Relaxed point defects in Zr2ON2 (Ibca)

Each is one defect in a periodic cell, named by the atoms that it adds and removes. Nearby atoms may have rearranged, and its site needn't be the most stable one. Unless it was free, the lattice is the bulk crystal's, which may come from another functional.

Zr in place of one O atom (N32O15Zr33, charge +2), loosely relaxed in r2SCAN:
80
Lattice="0 -10.099 0 0 0 10.1575 -10.1608 0 0" pbc="T T T"
Zr -7.685 -5.304 0.023
Zr -2.589 -4.743 0.015
Zr -7.625 -0.228 0.037
Zr -5.133 -7.555 0.448
Zr -0.025 -2.485 0.434
N -3.589 -6.244 1.14
N -8.642 -3.816 1.149
O -1.092 -8.47 1.214
O -9.166 -6.594 1.248
O -4.088 -3.44 1.234
O -6.048 -1.59 1.237
N -1.637 -1.154 1.201
N -6.657 -8.878 1.29
N -3.88 -9.113 1.533
N -6.371 -6.105 1.523
N -1.241 -3.972 1.496
Zr -3.749 -1.288 1.461
N -8.931 -1.041 1.518
Zr -7.758 -7.457 2.542
Zr -0.327 -10.041 2.553
Zr -2.56 -7.545 2.568
Zr -9.874 -4.957 2.606
Zr -4.823 -5.039 2.552
Zr -7.619 -2.467 2.553
Zr -5.544 -9.819 2.823
Zr -2.197 -2.822 2.979
N -8.932 -8.941 3.574
N -1.29 -6.149 3.554
N -6.354 -3.893 3.554
N -3.816 -1.103 3.597
O -4.096 -6.679 3.823
O -9.077 -3.374 3.853
O -0.925 -1.444 3.934
N -1.569 -8.878 3.962
N -8.671 -6.171 3.976
N -3.646 -3.918 4.03
N -6.651 -1.098 3.988
Zr -0.04 -7.538 4.684
Zr -5.119 -2.497 4.689
Zr -2.541 -5.309 5.092
Zr -7.643 -4.725 5.087
Zr -2.549 -0.216 5.137
Zr -7.726 -9.789 5.155
Zr -5.11 -7.544 5.517
Zr -0.06 -2.535 5.537
N -3.574 -8.88 6.24
N -6.661 -6.21 6.21
N -8.675 -1.165 6.236
O -9.142 -8.476 6.35
O -1.068 -6.585 6.335
N -1.618 -3.83 6.284
O -6.173 -3.425 6.321
O -4.081 -1.541 6.41
N -6.351 -8.979 6.597
N -3.874 -6.118 6.597
N -8.961 -3.944 6.604
N -1.284 -1.064 6.668
Zr -9.846 -10.09 7.634
Zr -7.644 -7.551 7.63
Zr -2.572 -7.479 7.574
Zr -5.446 -5.066 7.582
Zr -7.704 -2.503 7.59
Zr -4.803 -10.07 7.656
Zr -0.36 -5.001 7.65
Zr -2.578 -2.493 7.665
N -1.203 -8.887 8.544
N -8.948 -6.11 8.635
N -3.904 -3.937 8.623
N -6.375 -1.1 8.621
O -3.987 -8.446 8.938
O -6.152 -6.66 8.927
O -9.141 -1.569 8.933
N -1.587 -6.182 9.038
N -6.738 -3.91 8.956
O -1.099 -3.406 8.95
N -8.609 -8.883 9.068
N -3.581 -1.119 9.223
Zr -5.284 -2.647 9.625
Zr -10.153 -7.488 9.725
Zr -2.429 -9.587 9.988

Zr in place of one O atom (N32O15Zr33, charge +4), loosely relaxed in r2SCAN:
80
Lattice="0 -10.099 0 0 0 10.1575 -10.1608 0 0" pbc="T T T"
Zr -7.673 -5.305 0.004
Zr -2.577 -4.741 0.005
Zr -7.63 -0.234 0.04
Zr -5.126 -7.536 0.446
Zr -0.012 -2.494 0.435
N -3.588 -6.209 1.146
N -8.628 -3.811 1.14
O -1.073 -8.5 1.216
O -9.153 -6.597 1.249
O -6.074 -1.646 1.211
N -1.736 -1.198 1.249
N -6.629 -8.911 1.328
O -3.97 -3.351 1.305
Zr -3.887 -1.148 1.435
N -3.867 -9.07 1.516
N -6.374 -6.119 1.528
N -1.216 -3.97 1.535
N -8.969 -1.043 1.525
Zr -7.773 -7.48 2.54
Zr -0.352 -10.055 2.572
Zr -2.535 -7.523 2.562
Zr -9.817 -5.014 2.569
Zr -4.828 -5.048 2.554
Zr -7.634 -2.456 2.552
Zr -5.544 -9.699 2.914
Zr -2.24 -2.851 2.903
N -3.813 -1.156 3.509
N -8.945 -8.958 3.581
N -1.286 -6.092 3.562
N -6.361 -3.88 3.552
O -4.125 -6.735 3.798
O -9.144 -3.404 3.848
O -1.002 -1.545 3.925
N -1.578 -8.879 3.963
N -8.655 -6.19 3.97
N -3.612 -3.932 4.018
N -6.626 -1.069 3.981
Zr -0.036 -7.54 4.69
Zr -5.134 -2.503 4.676
Zr -2.565 -5.34 5.147
Zr -7.649 -4.724 5.094
Zr -7.724 -9.782 5.164
Zr -2.539 -0.236 5.163
Zr -5.131 -7.535 5.518
Zr -0.011 -2.501 5.568
N -3.582 -8.892 6.209
N -6.66 -6.2 6.214
N -1.607 -3.822 6.222
N -8.661 -1.155 6.244
O -1.075 -6.587 6.336
O -6.168 -3.422 6.317
O -9.14 -8.473 6.352
O -4.055 -1.548 6.373
N -6.353 -8.972 6.603
N -3.885 -6.139 6.603
N -8.953 -3.934 6.611
N -1.275 -1.049 6.674
Zr -9.829 -10.075 7.646
Zr -4.808 -10.071 7.637
Zr -7.643 -7.543 7.63
Zr -2.566 -7.494 7.586
Zr -5.446 -5.06 7.59
Zr -0.351 -5.001 7.644
Zr -7.686 -2.503 7.603
Zr -2.574 -2.494 7.66
N -1.19 -8.886 8.542
N -8.951 -6.109 8.634
N -3.89 -3.94 8.634
N -6.367 -1.101 8.625
O -3.982 -8.454 8.929
O -6.152 -6.655 8.931
O -1.102 -3.404 8.943
O -9.132 -1.561 8.948
N -1.587 -6.186 9.034
N -6.727 -3.91 8.951
N -8.596 -8.878 9.082
N -3.592 -1.111 9.215
Zr -5.277 -2.646 9.619
Zr -10.149 -7.492 9.722
Zr -2.413 -9.586 9.974

Zr in place of one O atom (N32O15Zr33, charge +6), loosely relaxed in r2SCAN:
80
Lattice="0 -10.099 0 0 0 10.1575 -10.1608 0 0" pbc="T T T"
Zr -7.657 -5.266 0.012
Zr -2.538 -4.742 0.003
Zr -7.625 -0.209 0.002
Zr -10.138 -2.484 0.423
Zr -5.11 -7.494 0.458
N -6.67 -8.837 1.226
O -1.032 -8.499 1.188
N -8.613 -3.793 1.162
N -1.635 -1.192 1.236
O -9.135 -6.58 1.26
N -3.593 -6.197 1.306
O -3.967 -3.298 1.264
O -5.974 -1.476 1.258
Zr -3.655 -1.124 1.443
N -3.864 -9.083 1.538
N -6.363 -6.062 1.514
N -1.209 -3.959 1.541
N -8.918 -1.032 1.516
Zr -2.37 -7.6 2.437
Zr -4.886 -4.804 2.383
Zr -0.276 -10.079 2.599
Zr -7.695 -7.434 2.565
Zr -9.812 -5.028 2.565
Zr -7.677 -2.451 2.593
Zr -5.646 -9.827 2.721
Zr -2.206 -2.923 2.977
N -3.771 -1.24 3.495
N -8.903 -8.957 3.589
N -1.319 -6.112 3.567
N -6.375 -3.846 3.557
N -1.566 -8.884 3.929
O -6.064 -8.175 3.866
O -9.14 -3.387 3.853
O -0.968 -1.544 3.92
N -8.674 -6.173 3.989
N -3.645 -4.069 3.972
N -6.61 -1.065 4.011
Zr -0.011 -7.533 4.699
Zr -5.134 -2.502 4.688
Zr -7.647 -4.718 5.118
Zr -2.536 -0.234 5.146
Zr -7.691 -9.75 5.181
Zr -2.469 -5.28 5.209
Zr -5.195 -7.59 5.631
Zr -10.127 -2.451 5.574
N -3.565 -8.889 6.215
N -1.568 -3.768 6.209
N -8.615 -1.116 6.243
O -9.101 -8.446 6.346
N -6.669 -6.18 6.253
O -6.15 -3.42 6.324
O -1.026 -6.551 6.353
O -4.034 -1.547 6.37
N -3.862 -6.115 6.522
N -8.931 -3.902 6.623
N -6.327 -8.941 6.69
N -1.258 -1.021 6.657
Zr -2.545 -7.456 7.549
Zr -9.806 -10.044 7.627
Zr -5.412 -5.022 7.598
Zr -7.653 -2.487 7.619
Zr -4.762 -10.072 7.656
Zr -7.641 -7.491 7.67
Zr -0.304 -4.972 7.665
Zr -2.554 -2.466 7.667
N -1.168 -8.847 8.503
N -8.936 -6.071 8.648
N -3.861 -3.917 8.646
N -6.335 -1.077 8.619
O -3.934 -8.414 8.936
O -6.115 -6.617 8.943
O -9.117 -1.545 8.934
N -6.681 -3.867 8.983
O -1.089 -3.407 8.953
N -8.611 -8.855 9.064
N -1.585 -6.177 9.055
N -3.536 -1.086 9.188
Zr -5.239 -2.573 9.635
Zr -10.107 -7.466 9.72
Zr -2.384 -9.553 9.881

Zr in place of one O atom (N32O15Zr33, charge -2), loosely relaxed in r2SCAN:
80
Lattice="0 -10.099 0 0 0 10.1575 -10.1608 0 0" pbc="T T T"
Zr -2.524 -9.825 0.032
Zr -7.629 -5.331 0.029
Zr -2.578 -4.802 0.025
Zr -7.587 -0.255 0.028
Zr -5.108 -7.59 0.203
Zr -10.16 -2.521 0.414
N -8.647 -3.833 1.116
N -6.551 -8.954 1.212
O -0.97 -8.532 1.239
O -9.254 -6.513 1.186
N -3.634 -6.265 1.162
O -4.013 -3.403 1.247
O -6.249 -1.757 1.164
N -1.541 -1.192 1.151
N -3.79 -9.058 1.519
N -6.405 -6.18 1.515
N -1.27 -3.967 1.51
N -8.925 -1.07 1.533
Zr -5.277 -0.3 2.438
Zr -7.885 -7.611 2.462
Zr -2.435 -7.584 2.547
Zr -7.657 -2.549 2.537
Zr -9.886 -5.028 2.563
Zr -4.777 -4.95 2.593
Zr -2.502 -2.545 2.567
Zr -0.305 -0.025 2.553
Zr -5.192 -7.707 2.759
N -8.922 -9.034 3.614
N -1.242 -6.101 3.6
N -6.343 -3.929 3.567
N -3.78 -1.163 3.582
O -9.138 -3.441 3.83
O -1.021 -1.603 3.84
O -3.908 -6.485 3.948
N -6.61 -1.209 3.925
N -1.515 -8.913 3.954
N -8.721 -6.215 3.95
N -3.522 -3.828 3.994
Zr -0.007 -7.557 4.699
Zr -5.078 -2.53 4.689
Zr -7.557 -9.834 5.036
Zr -2.543 -5.315 5.105
Zr -7.613 -4.835 5.05
Zr -2.563 -0.243 5.07
Zr -10.143 -2.515 5.517
Zr -5.078 -7.577 5.557
N -1.524 -3.839 6.235
N -8.596 -1.177 6.22
N -3.471 -8.93 6.269
O -9.128 -8.501 6.347
N -6.668 -6.197 6.266
O -6.116 -3.444 6.334
O -4.027 -1.6 6.334
O -1.027 -6.619 6.352
N -6.309 -9.001 6.579
N -8.907 -3.957 6.598
N -1.231 -1.081 6.613
N -3.809 -6.112 6.675
Zr -7.653 -7.55 7.578
Zr -2.517 -7.581 7.6
Zr -5.411 -5.043 7.606
Zr -0.311 -5.026 7.632
Zr -7.611 -2.519 7.616
Zr -2.516 -2.509 7.629
Zr -9.822 0 7.62
Zr -4.737 -0.008 7.615
N -1.217 -8.995 8.628
N -8.932 -6.144 8.61
N -3.831 -3.954 8.647
N -6.311 -1.086 8.622
O -3.991 -8.526 8.864
O -6.175 -6.61 8.864
O -1.049 -3.436 8.922
O -9.103 -1.602 8.918
N -8.588 -8.911 9.046
N -6.634 -3.869 9.02
N -3.521 -1.179 9.022
N -1.554 -6.216 9.055
Zr -0.005 -7.571 9.706
Zr -5.078 -2.546 9.708

Zr in place of one O atom (N32O15Zr33, charge -4), loosely relaxed in r2SCAN:
80
Lattice="0 -10.099 0 0 0 10.1575 -10.1608 0 0" pbc="T T T"
Zr -2.563 -9.774 0.045
Zr -7.639 -5.323 0.014
Zr -2.558 -4.802 0.018
Zr -7.689 -0.211 0.123
Zr -5.097 -7.561 0.252
Zr -10.156 -2.527 0.435
N -3.646 -6.207 1.146
N -8.63 -3.853 1.121
N -1.527 -1.151 1.117
N -6.549 -8.955 1.226
O -1.194 -8.431 1.224
O -9.316 -6.429 1.167
O -4.009 -3.346 1.241
O -6.265 -1.735 1.162
N -3.879 -9.018 1.514
N -6.434 -6.169 1.493
N -1.267 -3.946 1.521
N -8.938 -1.175 1.587
Zr -8.015 -7.743 2.272
Zr -0.249 -9.966 2.39
Zr -4.772 -4.903 2.534
Zr -7.663 -2.578 2.538
Zr -5.296 -0.289 2.47
Zr -9.91 -5.043 2.582
Zr -2.469 -2.486 2.569
Zr -2.596 -7.638 2.677
Zr -5.331 -7.696 2.818
N -8.907 -9.045 3.645
N -1.279 -6.114 3.628
N -6.333 -3.967 3.594
N -3.781 -1.164 3.581
O -9.133 -3.455 3.841
O -1.018 -1.615 3.838
N -1.449 -8.925 3.94
O -4.037 -6.388 3.942
N -8.695 -6.234 3.923
N -6.597 -1.236 3.938
N -3.502 -3.809 3.973
Zr -10.147 -7.562 4.693
Zr -5.061 -2.539 4.695
Zr -7.546 -9.821 5.018
Zr -2.549 -0.216 5.024
Zr -2.549 -5.292 5.109
Zr -7.639 -4.839 5.061
Zr -10.157 -2.508 5.508
Zr -4.956 -7.66 5.591
N -6.618 -6.208 6.198
N -1.524 -3.849 6.246
N -8.592 -1.188 6.214
N -3.413 -8.954 6.336
O -9.097 -8.489 6.311
O -6.11 -3.437 6.34
O -4.019 -1.61 6.34
O -0.994 -6.627 6.373
N -6.271 -9.021 6.57
N -8.907 -3.966 6.607
N -1.228 -1.084 6.604
N -3.767 -6.129 6.686
Zr -7.606 -7.57 7.556
Zr -5.395 -5.055 7.586
Zr -7.599 -2.499 7.628
Zr -2.5 -2.504 7.633
Zr -9.796 -0.006 7.589
Zr -4.726 -0.023 7.646
Zr -2.45 -7.572 7.655
Zr -0.293 -5.065 7.665
N -8.91 -6.194 8.614
N -3.83 -3.947 8.633
N -6.307 -1.093 8.614
N -1.186 -9.027 8.653
O -6.138 -6.616 8.833
N -8.525 -8.954 8.904
O -3.974 -8.517 8.898
O -1.035 -3.439 8.923
O -9.113 -1.603 8.93
N -6.629 -3.877 9.006
N -3.515 -1.177 9.035
N -1.542 -6.214 9.077
Zr -5.093 -2.535 9.703
Zr -10.051 -7.717 9.774

Zr in place of one O atom (N32O15Zr33, charge +3, atomic moments summing to 0.7 μB), loosely relaxed in r2SCAN:
80
Lattice="0 -10.099 0 0 0 10.1575 -10.1608 0 0" pbc="T T T"
Zr -7.675 -5.309 0.014
Zr -2.583 -4.744 0.009
Zr -7.628 -0.233 0.038
Zr -5.13 -7.55 0.446
Zr -0.017 -2.488 0.433
N -3.586 -6.233 1.143
N -8.633 -3.816 1.141
O -1.088 -8.479 1.215
O -9.16 -6.593 1.247
O -6.052 -1.591 1.24
N -1.664 -1.17 1.214
N -6.653 -8.885 1.295
O -4.049 -3.412 1.26
Zr -3.778 -1.241 1.446
N -3.88 -9.102 1.529
N -6.368 -6.11 1.526
N -1.229 -3.975 1.511
N -8.945 -1.044 1.523
Zr -7.758 -7.467 2.544
Zr -0.336 -10.045 2.559
Zr -2.554 -7.534 2.569
Zr -9.847 -4.993 2.575
Zr -4.824 -5.044 2.552
Zr -7.63 -2.467 2.555
Zr -5.556 -9.798 2.834
Zr -2.222 -2.83 2.945
N -8.937 -8.947 3.576
N -1.29 -6.12 3.558
N -6.36 -3.89 3.554
N -3.821 -1.118 3.568
O -4.105 -6.698 3.82
O -9.123 -3.392 3.847
O -0.957 -1.492 3.93
N -1.57 -8.878 3.962
N -8.666 -6.18 3.973
N -3.634 -3.925 4.03
N -6.65 -1.093 3.991
Zr -0.037 -7.537 4.689
Zr -5.129 -2.5 4.685
Zr -2.561 -5.328 5.12
Zr -7.649 -4.726 5.09
Zr -2.547 -0.222 5.148
Zr -7.726 -9.783 5.16
Zr -5.121 -7.539 5.522
Zr -0.027 -2.505 5.556
N -3.577 -8.885 6.227
N -6.663 -6.206 6.212
N -1.611 -3.82 6.243
N -8.668 -1.159 6.246
O -1.073 -6.584 6.335
O -6.172 -3.424 6.321
O -9.142 -8.472 6.352
O -4.069 -1.545 6.396
N -6.351 -8.977 6.6
N -3.878 -6.125 6.603
N -8.957 -3.936 6.608
N -1.279 -1.055 6.673
Zr -9.838 -10.079 7.642
Zr -7.643 -7.548 7.631
Zr -2.569 -7.485 7.578
Zr -5.447 -5.062 7.586
Zr -0.355 -5.001 7.643
Zr -7.692 -2.503 7.6
Zr -4.804 -10.072 7.652
Zr -2.574 -2.494 7.658
N -1.198 -8.884 8.542
N -8.95 -6.108 8.633
N -3.899 -3.936 8.627
N -6.37 -1.102 8.626
O -3.983 -8.446 8.933
O -6.152 -6.657 8.929
O -1.1 -3.406 8.943
O -9.137 -1.564 8.94
N -1.586 -6.182 9.035
N -6.73 -3.91 8.957
N -8.606 -8.88 9.073
N -3.587 -1.114 9.223
Zr -5.279 -2.648 9.63
Zr -10.15 -7.488 9.722
Zr -2.425 -9.58 9.98

Zr in place of one O atom (N32O15Zr33, charge +5, atomic moments summing to 0.7 μB), loosely relaxed in r2SCAN:
80
Lattice="0 -10.099 0 0 0 10.1575 -10.1608 0 0" pbc="T T T"
Zr -7.657 -5.267 0.025
Zr -2.546 -4.74 0.006
Zr -7.615 -0.21 0.01
Zr -10.14 -2.48 0.419
Zr -5.108 -7.51 0.468
N -6.658 -8.842 1.231
O -1.028 -8.489 1.188
N -8.617 -3.796 1.164
O -4.034 -3.349 1.21
N -1.586 -1.156 1.193
O -9.145 -6.575 1.264
N -3.592 -6.212 1.313
O -5.967 -1.484 1.261
Zr -3.617 -1.207 1.44
N -3.849 -9.111 1.541
N -6.366 -6.071 1.518
N -1.219 -3.968 1.515
N -8.902 -1.031 1.514
Zr -2.374 -7.609 2.437
Zr -4.893 -4.809 2.382
Zr -0.272 -10.077 2.582
Zr -7.7 -7.438 2.559
Zr -9.839 -4.999 2.579
Zr -7.663 -2.447 2.586
Zr -5.603 -9.843 2.727
Zr -2.19 -2.891 2.989
N -3.796 -1.18 3.542
N -8.906 -8.95 3.588
N -1.324 -6.145 3.566
N -6.373 -3.846 3.556
N -1.563 -8.885 3.934
O -6.086 -8.199 3.88
O -9.112 -3.374 3.854
O -0.94 -1.497 3.925
N -8.678 -6.167 3.989
N -3.67 -4.059 3.978
N -6.619 -1.064 4.006
Zr -0.016 -7.533 4.699
Zr -5.124 -2.494 4.693
Zr -7.647 -4.712 5.11
Zr -2.54 -0.224 5.134
Zr -7.691 -9.744 5.171
Zr -2.449 -5.242 5.184
Zr -5.193 -7.599 5.629
Zr -10.147 -2.457 5.56
N -3.565 -8.885 6.224
N -1.564 -3.764 6.249
N -8.621 -1.116 6.237
N -6.668 -6.183 6.251
O -6.152 -3.419 6.324
O -9.099 -8.446 6.351
O -1.023 -6.546 6.354
O -4.043 -1.547 6.39
N -3.857 -6.11 6.497
N -8.935 -3.905 6.619
N -6.326 -8.944 6.695
N -1.255 -1.023 6.659
Zr -2.543 -7.454 7.545
Zr -9.811 -10.048 7.628
Zr -5.41 -5.022 7.59
Zr -7.663 -2.484 7.607
Zr -4.756 -10.07 7.666
Zr -7.638 -7.494 7.676
Zr -0.311 -4.967 7.668
Zr -2.55 -2.458 7.672
N -1.173 -8.848 8.511
N -3.866 -3.916 8.631
N -6.34 -1.075 8.616
N -8.934 -6.071 8.653
O -3.939 -8.409 8.941
O -6.109 -6.62 8.943
O -9.117 -1.546 8.927
N -6.692 -3.873 8.973
O -1.088 -3.407 8.957
N -8.609 -8.855 9.07
N -1.588 -6.178 9.054
N -3.537 -1.092 9.194
Zr -5.249 -2.585 9.627
Zr -10.111 -7.463 9.723
Zr -2.394 -9.559 9.905

Zr in place of one O atom (N32O15Zr33, charge -1, atomic moments summing to 0.6 μB), loosely relaxed in r2SCAN:
80
Lattice="0 -10.099 0 0 0 10.1575 -10.1608 0 0" pbc="T T T"
Zr -2.529 -9.825 0.027
Zr -7.63 -5.331 0.024
Zr -2.573 -4.794 0.02
Zr -7.589 -0.263 0.023
Zr -5.107 -7.59 0.199
Zr -0.001 -2.521 0.416
N -8.642 -3.842 1.125
N -6.548 -8.955 1.206
O -0.971 -8.529 1.237
O -9.248 -6.524 1.177
N -3.632 -6.257 1.169
O -4.01 -3.397 1.245
O -6.252 -1.758 1.161
N -1.541 -1.189 1.151
N -3.795 -9.044 1.526
N -6.403 -6.185 1.526
N -1.267 -3.964 1.514
N -8.925 -1.074 1.537
Zr -7.912 -7.626 2.429
Zr -5.282 -0.31 2.426
Zr -2.408 -7.563 2.517
Zr -7.663 -2.545 2.542
Zr -9.881 -5.021 2.56
Zr -4.77 -4.925 2.569
Zr -2.5 -2.537 2.57
Zr -0.312 -0.029 2.553
Zr -5.191 -7.697 2.755
N -8.924 -9.043 3.615
N -1.237 -6.102 3.599
N -6.343 -3.946 3.575
N -3.779 -1.144 3.59
O -9.139 -3.447 3.836
O -1.022 -1.599 3.843
N -1.528 -8.905 3.947
N -8.687 -6.231 3.936
N -6.601 -1.209 3.924
O -3.942 -6.492 3.973
N -3.523 -3.828 3.987
Zr -0.006 -7.563 4.698
Zr -5.075 -2.53 4.695
Zr -7.567 -9.846 5.044
Zr -2.546 -5.316 5.108
Zr -7.629 -4.815 5.065
Zr -2.544 -0.254 5.083
Zr -10.149 -2.516 5.519
Zr -5.059 -7.568 5.602
N -6.648 -6.203 6.236
N -1.529 -3.841 6.234
N -8.598 -1.179 6.22
N -3.479 -8.928 6.253
O -9.125 -8.499 6.347
O -1.028 -6.624 6.349
O -6.124 -3.44 6.336
O -4.022 -1.601 6.337
N -6.312 -9.005 6.579
N -8.912 -3.955 6.6
N -1.228 -1.083 6.616
N -3.802 -6.109 6.692
Zr -7.654 -7.557 7.581
Zr -2.511 -7.58 7.608
Zr -5.411 -5.031 7.61
Zr -0.317 -5.027 7.631
Zr -7.614 -2.519 7.621
Zr -2.519 -2.513 7.633
Zr -9.822 -0.002 7.624
Zr -4.74 -0.017 7.614
N -1.217 -9 8.63
N -8.932 -6.144 8.603
N -3.833 -3.953 8.647
N -6.313 -1.086 8.621
O -3.99 -8.53 8.859
O -6.176 -6.609 8.858
O -1.051 -3.439 8.925
O -9.101 -1.598 8.922
N -8.582 -8.907 9.047
N -6.635 -3.869 9.02
N -3.523 -1.179 9.025
N -1.557 -6.218 9.053
Zr -0.005 -7.569 9.695
Zr -5.08 -2.542 9.707

Zr in place of one O atom (N32O15Zr33, charge -3, atomic moments summing to 0.6 μB), loosely relaxed in r2SCAN:
80
Lattice="0 -10.099 0 0 0 10.1575 -10.1608 0 0" pbc="T T T"
Zr -2.559 -9.785 0.038
Zr -7.639 -5.325 0.015
Zr -2.56 -4.802 0.019
Zr -7.697 -0.216 0.119
Zr -5.119 -7.586 0.231
Zr -10.159 -2.531 0.437
N -8.63 -3.852 1.123
N -1.538 -1.15 1.127
N -6.54 -8.958 1.226
O -1.172 -8.429 1.209
O -9.312 -6.433 1.17
N -3.656 -6.228 1.166
O -4.016 -3.356 1.248
O -6.275 -1.735 1.159
N -3.856 -9.019 1.536
N -6.439 -6.192 1.495
N -1.271 -3.945 1.525
N -8.943 -1.175 1.588
Zr -8.02 -7.749 2.265
Zr -0.258 -9.981 2.401
Zr -5.292 -0.303 2.44
Zr -4.767 -4.9 2.55
Zr -7.666 -2.572 2.543
Zr -2.518 -7.578 2.59
Zr -9.894 -5.034 2.578
Zr -2.467 -2.49 2.577
Zr -5.301 -7.689 2.79
N -8.92 -9.044 3.649
N -1.268 -6.098 3.618
N -6.332 -3.969 3.592
N -3.778 -1.137 3.594
O -9.126 -3.456 3.846
O -1.009 -1.61 3.84
N -1.501 -8.906 3.93
N -8.692 -6.236 3.926
N -6.591 -1.23 3.932
O -4.005 -6.438 3.969
N -3.509 -3.813 3.978
Zr -10.152 -7.558 4.689
Zr -5.065 -2.531 4.701
Zr -7.556 -9.831 5.023
Zr -2.549 -5.299 5.115
Zr -7.64 -4.834 5.063
Zr -2.514 -0.244 5.055
Zr -10.149 -2.518 5.512
Zr -4.986 -7.609 5.622
N -6.605 -6.205 6.196
N -1.525 -3.852 6.25
N -8.588 -1.189 6.212
N -3.425 -8.945 6.292
O -9.11 -8.491 6.311
O -6.112 -3.432 6.343
O -4.012 -1.61 6.341
O -1.005 -6.63 6.366
N -6.282 -9.014 6.563
N -8.907 -3.97 6.612
N -1.223 -1.093 6.605
N -3.77 -6.116 6.705
Zr -7.623 -7.57 7.554
Zr -5.398 -5.038 7.6
Zr -7.6 -2.499 7.636
Zr -2.505 -2.514 7.639
Zr -9.797 -0.007 7.594
Zr -4.732 -0.027 7.63
Zr -2.458 -7.573 7.655
Zr -0.299 -5.062 7.664
N -1.184 -9.031 8.648
N -8.913 -6.193 8.615
N -3.83 -3.946 8.646
N -6.308 -1.087 8.611
O -6.147 -6.61 8.834
N -8.517 -8.954 8.896
O -3.977 -8.521 8.883
O -1.044 -3.447 8.931
O -9.115 -1.601 8.934
N -6.628 -3.871 9.014
N -3.518 -1.175 9.03
N -1.549 -6.223 9.078
Zr -5.093 -2.527 9.704
Zr -10.044 -7.713 9.766

Zr in place of one N atom (N31O16Zr33, charge +1), loosely relaxed in r2SCAN:
80
Lattice="0 -10.099 0 0 0 10.1575 -10.1608 0 0" pbc="T T T"
Zr -5.035 -7.562 0.391
Zr -0.005 -2.515 0.432
N -6.541 -8.995 1.014
N -3.549 -6.217 1.114
N -8.63 -3.865 1.128
N -1.542 -1.182 1.131
O -1.029 -8.5 1.242
O -4.021 -3.453 1.237
O -6.133 -1.629 1.217
O -9.183 -6.605 1.278
N -3.816 -8.999 1.508
N -6.349 -6.184 1.495
N -1.233 -3.965 1.548
N -8.906 -1.091 1.549
Zr -7.662 -7.703 2.203
Zr -5.391 -10.077 2.525
Zr -2.549 -7.578 2.473
Zr -4.78 -5.064 2.54
Zr -9.9 -5.033 2.54
Zr -7.589 -2.562 2.479
Zr -2.552 -2.517 2.533
Zr -0.303 -0.002 2.561
N -6.304 -3.943 3.522
N -3.838 -1.108 3.532
N -8.954 -8.918 3.642
N -1.224 -6.173 3.588
O -6.153 -8.456 3.732
O -4.008 -6.634 3.813
O -1.042 -1.619 3.836
N -1.675 -8.992 3.859
N -3.531 -3.875 3.933
O -9.103 -3.541 3.854
N -6.589 -1.238 3.887
Zr -5.048 -2.53 4.635
Zr -0.319 -7.692 4.745
Zr -7.632 -10.056 5.047
Zr -7.712 -7.414 5.001
Zr -2.538 -5.299 5.087
Zr -7.584 -4.534 5.138
Zr -2.564 -0.332 5.084
Zr -4.939 -7.56 5.489
Zr -0.035 -2.532 5.516
N -3.487 -8.927 6.23
N -6.556 -6.113 6.208
N -1.546 -3.861 6.227
O -6.114 -3.38 6.342
O -4.027 -1.59 6.31
N -8.653 -1.226 6.253
O -9.172 -8.43 6.385
O -1.095 -6.62 6.378
N -6.37 -8.939 6.479
N -3.799 -6.114 6.617
N -1.242 -1.089 6.605
N -8.934 -3.928 6.658
Zr -9.855 -10.068 7.625
Zr -4.78 -10.095 7.59
Zr -0.311 -5.05 7.625
Zr -5.389 -5.029 7.591
Zr -2.533 -2.513 7.639
Zr -2.555 -7.555 7.664
Zr -7.644 -2.525 7.672
Zr -7.573 -7.62 7.807
N -1.25 -8.993 8.638
N -3.814 -3.925 8.639
N -6.329 -1.08 8.596
N -8.903 -6.149 8.659
O -4.056 -8.5 8.889
O -6.086 -6.609 8.924
O -1.051 -3.442 8.929
O -9.122 -1.594 8.936
N -6.606 -3.852 9.041
N -3.55 -1.148 8.997
N -8.633 -8.935 9.088
N -1.542 -6.219 9.055
Zr -0.033 -7.558 9.748
Zr -5.061 -2.517 9.725
Zr -7.619 -5.285 10.15
Zr -7.619 -0.343 10.141
Zr -2.533 -9.835 10.154
Zr -2.546 -4.747 10.152
